Relaxed surfaces of Zr4SiC2 (Cmcm)

Miller indices refer to the conventional cell with roughly a = 3.4 Å, b = 11.3 Å, c = 11.7 Å. A slab's termination, or an adsorbate's site, needn't be the most stable one. Unless it was free, the lattice is the bulk crystal's, which may come from another functional.

A (130) slab (12 C, 6 Si and 24 Zr atoms), relaxed in RPBE:
42
Lattice="7.674 0 0 0 11.7738 0 0 0 21.755" pbc="T T F"
Si 7.425 8.83 7.328
Zr 2.382 8.83 7.727
Zr 5.233 7.167 7.97
Zr 5.233 10.494 7.97
C 3.012 6.683 8.163
C 3.012 10.978 8.163
C 5.968 0.725 8.516
C 5.968 5.162 8.516
Zr 0.63 5.996 8.492
Zr 0.63 11.665 8.492
Si 1.555 2.943 8.723
Zr 3.753 1.227 8.903
Zr 6.576 2.943 8.936
Zr 3.753 4.66 8.903
Zr 0.078 8.83 10.11
Si 5.1 8.83 10.161
Zr 2.877 7.205 10.466
Zr 2.877 10.456 10.466
C 0.607 6.609 10.639
C 0.607 11.052 10.639
Zr 5.998 0 10.878
Zr 5.998 5.887 10.878
C 3.715 0.722 11.116
C 3.715 5.165 11.116
Zr 1.445 1.318 11.289
Zr 1.445 4.569 11.289
Zr 4.244 2.943 11.645
Si 6.896 2.943 11.594
Zr 5.42 8.83 12.819
Zr 0.569 7.114 12.852
Zr 0.569 10.547 12.852
Si 2.767 8.83 13.032
C 6.028 6.612 13.239
C 6.028 11.049 13.239
Zr 3.692 0.109 13.263
Zr 3.692 5.778 13.263
C 1.31 0.796 13.592
C 1.31 5.091 13.592
Zr 6.763 1.28 13.785
Zr 6.763 4.607 13.785
Zr 1.94 2.943 14.028
Si 4.571 2.943 14.427

A (130) slab with H added as an adsorbate (12 C, 1 H, 6 Si and 24 Zr atoms), relaxed in RPBE with the first 22 atoms held:
43
Lattice="7.674 0 0 0 11.7738 0 0 0 21.755" pbc="T T F"
Si 7.425 8.83 6.078
Zr 2.382 8.83 6.477
Zr 5.233 7.167 6.72
Zr 5.233 10.494 6.72
C 3.012 6.683 6.913
C 3.012 10.978 6.913
Zr 0.63 5.996 7.242
Zr 0.63 11.665 7.242
C 5.968 0.725 7.266
C 5.968 5.162 7.266
Si 1.555 2.943 7.473
Zr 3.753 1.227 7.653
Zr 6.576 2.943 7.686
Zr 3.753 4.66 7.653
Zr 0.078 8.83 8.86
Si 5.1 8.83 8.911
Zr 2.877 7.205 9.216
Zr 2.877 10.456 9.216
C 0.607 6.609 9.389
C 0.607 11.052 9.389
Zr 5.998 0 9.628
Zr 5.998 5.887 9.628
C 3.715 0.721 9.864
C 3.714 5.166 9.865
Zr 1.444 1.317 10.034
Zr 1.444 4.569 10.034
Si 6.896 2.945 10.334
Zr 4.246 2.944 10.373
Zr 0.552 7.104 11.609
Zr 5.407 8.83 11.574
Zr 0.552 10.558 11.609
Si 2.756 8.831 11.776
Zr 3.702 0.125 12.011
Zr 3.701 5.762 12.012
C 6.018 6.616 11.994
C 6.02 11.046 11.993
C 1.324 0.787 12.309
C 1.326 5.101 12.309
Zr 6.778 1.319 12.547
Zr 6.776 4.568 12.546
Zr 1.89 2.945 12.811
Si 4.531 2.942 13.109
H 7.67 2.941 13.704

A (130) slab with H added as an adsorbate (12 C, 1 H, 6 Si and 24 Zr atoms), relaxed in RPBE with the first 22 atoms held:
43
Lattice="7.674 0 0 0 11.7738 0 0 0 21.755" pbc="T T F"
Si 7.425 8.83 6.078
Zr 2.382 8.83 6.477
Zr 5.233 7.167 6.72
Zr 5.233 10.494 6.72
C 3.012 6.683 6.913
C 3.012 10.978 6.913
Zr 0.63 5.996 7.242
Zr 0.63 11.665 7.242
C 5.968 0.725 7.266
C 5.968 5.162 7.266
Si 1.555 2.943 7.473
Zr 3.753 1.227 7.653
Zr 6.576 2.943 7.686
Zr 3.753 4.66 7.653
Zr 0.078 8.83 8.86
Si 5.1 8.83 8.911
Zr 2.877 7.205 9.216
Zr 2.877 10.456 9.216
C 0.607 6.609 9.389
C 0.607 11.052 9.389
Zr 5.998 0 9.628
Zr 5.998 5.887 9.628
C 3.713 0.725 9.866
C 3.713 5.162 9.866
Zr 1.444 1.316 10.044
Zr 1.444 4.571 10.044
Si 6.892 2.944 10.34
Zr 4.239 2.943 10.394
Zr 0.559 7.133 11.628
Zr 5.471 8.83 11.582
Zr 0.558 10.528 11.628
Si 2.79 8.83 11.752
Zr 3.693 0.092 12.007
Zr 3.693 5.795 12.007
C 5.992 6.559 11.969
C 5.992 11.102 11.969
C 1.311 0.799 12.34
C 1.311 5.088 12.34
H 7.361 8.83 12.446
Zr 6.767 1.288 12.531
Zr 6.767 4.599 12.531
Zr 1.946 2.943 12.781
Si 4.572 2.943 13.182

A (130) slab with OH added as an adsorbate (12 C, 1 H, 1 O, 6 Si and 24 Zr atoms), relaxed in RPBE with the first 22 atoms held:
44
Lattice="7.674 0 0 0 11.7738 0 0 0 21.755" pbc="T T F"
Si 7.425 8.83 6.078
Zr 2.382 8.83 6.477
Zr 5.233 7.167 6.72
Zr 5.233 10.494 6.72
C 3.012 6.683 6.913
C 3.012 10.978 6.913
Zr 0.63 5.996 7.242
Zr 0.63 11.665 7.242
C 5.968 0.725 7.266
C 5.968 5.162 7.266
Si 1.555 2.943 7.473
Zr 3.753 1.227 7.653
Zr 6.576 2.943 7.686
Zr 3.753 4.66 7.653
Zr 0.078 8.83 8.86
Si 5.1 8.83 8.911
Zr 2.877 7.205 9.216
Zr 2.877 10.456 9.216
C 0.607 6.609 9.389
C 0.607 11.052 9.389
Zr 5.998 0 9.628
Zr 5.998 5.887 9.628
C 3.712 0.723 9.864
C 3.711 5.164 9.864
Zr 1.441 1.317 10.03
Zr 1.441 4.57 10.029
Si 6.895 2.943 10.347
Zr 4.25 2.943 10.368
Zr 0.554 7.104 11.606
Zr 5.406 8.831 11.576
Zr 0.554 10.557 11.606
Si 2.757 8.83 11.783
Zr 3.701 0.138 12.012
Zr 3.701 5.749 12.011
C 6.022 6.608 12.003
C 6.022 11.053 12.003
C 1.33 0.777 12.282
C 1.33 5.109 12.282
Zr 6.778 1.314 12.558
Zr 6.778 4.573 12.557
Zr 1.846 2.943 12.854
Si 4.467 2.944 13.099
O 0.007 2.943 14.074
H 7.431 2.943 15.01

A (130) slab with N added as an adsorbate (12 C, 1 N, 6 Si and 24 Zr atoms), relaxed in RPBE with the first 22 atoms held:
43
Lattice="7.674 0 0 0 11.7738 0 0 0 21.755" pbc="T T F"
Si 7.425 8.83 6.078
Zr 2.382 8.83 6.477
Zr 5.233 7.167 6.72
Zr 5.233 10.494 6.72
C 3.012 6.683 6.913
C 3.012 10.978 6.913
Zr 0.63 5.996 7.242
Zr 0.63 11.665 7.242
C 5.968 0.725 7.266
C 5.968 5.162 7.266
Si 1.555 2.943 7.473
Zr 3.753 1.227 7.653
Zr 6.576 2.943 7.686
Zr 3.753 4.66 7.653
Zr 0.078 8.83 8.86
Si 5.1 8.83 8.911
Zr 2.877 7.205 9.216
Zr 2.877 10.456 9.216
C 0.607 6.609 9.389
C 0.607 11.052 9.389
Zr 5.998 0 9.628
Zr 5.998 5.887 9.628
C 3.692 0.727 9.859
C 3.734 5.154 9.884
Zr 1.407 1.333 10.039
Zr 1.477 4.561 10.06
Si 6.878 2.977 10.344
Zr 4.252 2.925 10.554
Zr 0.594 7.15 11.579
Zr 5.43 8.823 11.562
Zr 0.527 10.586 11.625
Si 2.765 8.836 11.767
Zr 3.654 0.066 12.003
Zr 3.696 5.815 12.037
C 6.061 6.632 11.978
C 5.988 11.069 11.96
C 1.239 0.808 12.348
C 1.409 5.103 12.338
Zr 6.584 1.363 12.527
Zr 6.917 4.662 12.532
N 4.193 1.911 12.792
Zr 2.081 2.855 12.812
Si 4.703 3.51 13.422

A (130) slab with N added as an adsorbate (12 C, 1 N, 6 Si and 24 Zr atoms), relaxed in RPBE with the first 22 atoms held:
43
Lattice="7.674 0 0 0 11.7738 0 0 0 21.755" pbc="T T F"
Si 7.425 8.83 6.078
Zr 2.382 8.83 6.477
Zr 5.233 7.167 6.72
Zr 5.233 10.494 6.72
C 3.012 6.683 6.913
C 3.012 10.978 6.913
Zr 0.63 5.996 7.242
Zr 0.63 11.665 7.242
C 5.968 0.725 7.266
C 5.968 5.162 7.266
Si 1.555 2.943 7.473
Zr 3.753 1.227 7.653
Zr 6.576 2.943 7.686
Zr 3.753 4.66 7.653
Zr 0.078 8.83 8.86
Si 5.1 8.83 8.911
Zr 2.877 7.205 9.216
Zr 2.877 10.456 9.216
C 0.607 6.609 9.389
C 0.607 11.052 9.389
Zr 5.998 0 9.628
Zr 5.998 5.887 9.628
C 3.717 0.723 9.882
C 3.717 5.164 9.882
Zr 1.447 1.306 10.039
Zr 1.447 4.581 10.038
Zr 4.265 2.943 10.362
Si 6.915 2.943 10.366
Zr 0.531 7.113 11.606
Zr 5.376 8.83 11.559
Zr 0.53 10.548 11.606
Si 2.725 8.83 11.786
Zr 3.714 0.131 12.022
Zr 3.714 5.756 12.021
C 6.003 6.636 11.977
C 6.003 11.024 11.977
C 1.336 0.762 12.257
C 1.336 5.125 12.257
Zr 6.823 1.334 12.666
Zr 6.823 4.553 12.666
Zr 1.771 2.943 12.933
Si 4.434 2.943 13.024
N 7.581 2.944 13.756

A (130) slab (12 C, 6 Si and 24 Zr atoms), relaxed in RPBE with the first 22 atoms held:
42
Lattice="7.674 0 0 0 11.7738 0 0 0 21.755" pbc="T T F"
Si 7.425 8.83 6.078
Zr 2.382 8.83 6.477
Zr 5.233 7.167 6.72
Zr 5.233 10.494 6.72
C 3.012 6.683 6.913
C 3.012 10.978 6.913
Zr 0.63 5.996 7.242
Zr 0.63 11.665 7.242
C 5.968 0.725 7.266
C 5.968 5.162 7.266
Si 1.555 2.943 7.473
Zr 3.753 1.227 7.653
Zr 6.576 2.943 7.686
Zr 3.753 4.66 7.653
Zr 0.078 8.83 8.86
Si 5.1 8.83 8.911
Zr 2.877 7.205 9.216
Zr 2.877 10.456 9.216
C 0.607 6.609 9.389
C 0.607 11.052 9.389
Zr 5.998 0 9.628
Zr 5.998 5.887 9.628
C 3.717 0.722 9.865
C 3.715 5.165 9.866
Zr 1.446 1.319 10.04
Zr 1.447 4.569 10.04
Si 6.897 2.944 10.344
Zr 4.245 2.944 10.395
Zr 0.569 7.113 11.603
Zr 5.42 8.829 11.569
Zr 0.571 10.545 11.602
Si 2.768 8.828 11.782
Zr 3.691 0.111 12.013
Zr 3.693 5.778 12.015
C 6.028 6.613 11.99
C 6.029 11.049 11.99
C 1.31 0.793 12.344
C 1.312 5.091 12.341
Zr 6.764 1.28 12.534
Zr 6.764 4.608 12.536
Zr 1.943 2.943 12.776
Si 4.572 2.944 13.18
